Relaxed structures: I4/mmm Ba3In2O6(001) on Ima2 Ba2In2O5(100)

2 cells of Ba3In2O6(001) on 1 of Ba2In2O5(100), with [110] along [001]; the film is strained by +3.0% and +0.5% in the plane and −1.2% along its normal. The learned potential PET-MAD placed the film on the substrate, for up to three pairs of terminations. DFT then relaxed up to 6 Å on each side of the interface, with the rest of the substrate held and the rest of the film rigid, and the same atoms of each slab alone.

The interface (30 Ba, 24 In and 66 O atoms), relaxed in r2SCAN+rVV10:
120
Lattice="5.9602 0 0 0 6.109 0 0 0 71.68" pbc="T T F"
O 3.001 3.656 7.434
In 2.968 5.389 8.135
O 2.933 0.383 9.723
O 5.782 2.768 10.204
Ba 3.045 2.927 10.413
Ba 5.94 0.22 10.533
O 1.51 4.613 12.173
O 4.454 4.67 12.217
In 5.941 3.1 12.252
O 1.485 1.521 12.446
In 2.954 0.003 12.481
O 4.424 1.51 12.5
Ba 2.98 3.143 14.171
Ba 0 6.021 14.171
O 5.802 3.382 14.635
O 2.821 5.782 14.635
In 3.132 0.379 16.525
O 5.184 0.802 16.525
O 2.204 2.253 16.525
In 0.152 2.676 16.525
O 5.802 3.382 18.416
O 2.821 5.782 18.416
Ba 2.98 3.143 18.88
Ba 0 6.021 18.88
O 4.464 1.501 20.564
O 1.484 1.553 20.564
In 2.951 0 20.698
In 5.931 3.055 20.698
O 1.484 4.556 20.832
O 4.464 4.608 20.832
Ba 0 0.088 22.516
Ba 2.98 2.966 22.516
O 2.821 0.327 22.98
O 5.802 2.727 22.98
In 0.152 3.433 24.871
O 2.204 3.856 24.871
O 5.184 5.307 24.871
In 3.132 5.73 24.871
O 2.821 0.327 26.761
O 5.802 2.727 26.761
Ba 0 0.088 27.226
Ba 2.98 2.966 27.226
O 4.453 4.618 28.9
In 2.977 0.023 28.997
O 1.468 4.619 29.023
O 4.475 1.509 29.124
In 5.909 3.076 29.11
O 1.499 1.56 29.201
Ba 5.955 0.006 30.814
Ba 2.836 3.158 30.95
O 3.22 5.953 31.246
O 5.875 3.206 31.288
In 3.167 0.263 33.2
Ba 5.465 3.515 33.691
O 2.661 2.178 33.755
O 1.926 4.892 33.927
O 4.872 0.053 34.4
In 2.365 3.469 35.521
Ba 1.128 0.532 35.682
O 0.388 3.047 35.986
In 4.246 0.355 36.416
O 3.158 2.016 36.842
O 2.934 4.96 36.857
O 5.662 0.143 37.827
Ba 5.122 3.506 38.495
Ba 2.134 0.414 38.971
O 0.684 1.939 40.485
O 3.661 1.94 40.486
O 0.681 4.995 40.486
O 3.664 4.994 40.485
In 5.152 0.413 40.859
In 2.172 3.468 40.859
Ba 2.172 0.415 42.584
Ba 5.152 3.469 42.584
O 5.151 0.413 42.931
O 2.171 3.468 42.931
O 2.171 0.411 45.107
O 5.152 3.465 45.107
Ba 5.151 0.414 45.453
Ba 2.171 3.469 45.453
In 2.171 0.413 47.179
In 5.151 3.467 47.179
O 0.682 1.94 47.552
O 3.663 1.938 47.553
O 0.683 4.993 47.553
O 3.662 4.995 47.552
Ba 5.151 0.413 49.341
Ba 2.171 3.467 49.341
O 0.681 1.94 51.131
O 3.664 1.939 51.13
O 0.684 4.994 51.13
O 3.661 4.995 51.131
In 2.172 0.413 51.504
In 5.152 3.468 51.504
Ba 5.152 0.415 53.229
Ba 2.172 3.469 53.229
O 2.171 0.413 53.575
O 5.151 3.468 53.575
O 5.152 0.411 55.752
O 2.171 3.465 55.752
Ba 2.171 0.414 56.098
Ba 5.151 3.469 56.098
In 5.151 0.413 57.824
In 2.171 3.467 57.824
O 0.683 1.938 58.197
O 3.662 1.94 58.197
O 0.682 4.995 58.197
O 3.663 4.993 58.197
Ba 2.171 0.412 59.991
Ba 5.151 3.467 59.991
O 0.685 1.942 61.786
O 3.66 1.94 61.784
O 0.68 4.995 61.784
O 3.665 4.996 61.786
In 5.155 0.416 62.164
In 2.175 3.471 62.164
Ba 2.177 0.413 63.875
Ba 5.157 3.468 63.875
O 5.153 0.42 64.213
O 2.173 3.474 64.213

The strained slab of I4/mmm Ba3In2O6(001) alone (18 Ba, 12 In and 36 O atoms), relaxed in r2SCAN+rVV10:
66
Lattice="5.9602 0 0 0 6.109 0 0 0 43.2" pbc="T T F"
O 5.083 0.853 6.755
O 1.758 4.446 6.755
Ba 1.853 0.977 7.073
Ba 4.995 4.324 7.07
In 4.909 1.131 8.779
In 1.936 4.167 8.779
O 0.443 2.647 9.135
O 3.421 2.649 9.07
O 0.441 5.703 9.248
O 3.422 5.704 9.161
Ba 1.929 1.117 10.954
Ba 4.912 4.178 10.953
O 0.442 2.646 12.739
O 3.418 2.647 12.74
O 0.438 5.702 12.74
O 3.422 5.7 12.739
In 4.91 1.12 13.113
In 1.93 4.175 13.113
Ba 1.929 1.122 14.838
Ba 4.909 4.176 14.838
O 4.909 1.12 15.185
O 1.929 4.175 15.185
O 1.929 1.118 17.361
O 4.909 4.172 17.361
Ba 4.909 1.121 17.707
Ba 1.929 4.176 17.707
In 1.929 1.119 19.433
In 4.909 4.174 19.433
O 0.439 2.647 19.806
O 3.42 2.645 19.807
O 0.44 5.7 19.807
O 3.419 5.702 19.806
Ba 4.909 1.12 21.595
Ba 1.929 4.174 21.595
O 0.438 2.647 23.385
O 3.422 2.646 23.384
O 0.442 5.7 23.384
O 3.418 5.702 23.385
In 1.93 1.12 23.758
In 4.91 4.175 23.758
Ba 4.909 1.122 25.483
Ba 1.929 4.176 25.483
O 1.929 1.12 25.829
O 4.909 4.175 25.829
O 4.909 1.118 28.006
O 1.929 4.172 28.006
Ba 1.929 1.121 28.352
Ba 4.909 4.176 28.352
In 4.909 1.119 30.078
In 1.929 4.174 30.078
O 0.44 2.645 30.451
O 3.419 2.647 30.451
O 0.439 5.702 30.451
O 3.42 5.7 30.451
Ba 1.928 1.119 32.245
Ba 4.908 4.173 32.245
O 0.443 2.649 34.04
O 3.418 2.647 34.038
O 0.438 5.702 34.038
O 3.423 5.703 34.04
In 4.913 1.123 34.418
In 1.933 4.178 34.418
Ba 1.935 1.12 36.129
Ba 4.915 4.175 36.129
O 4.91 1.127 36.467
O 1.93 4.181 36.467
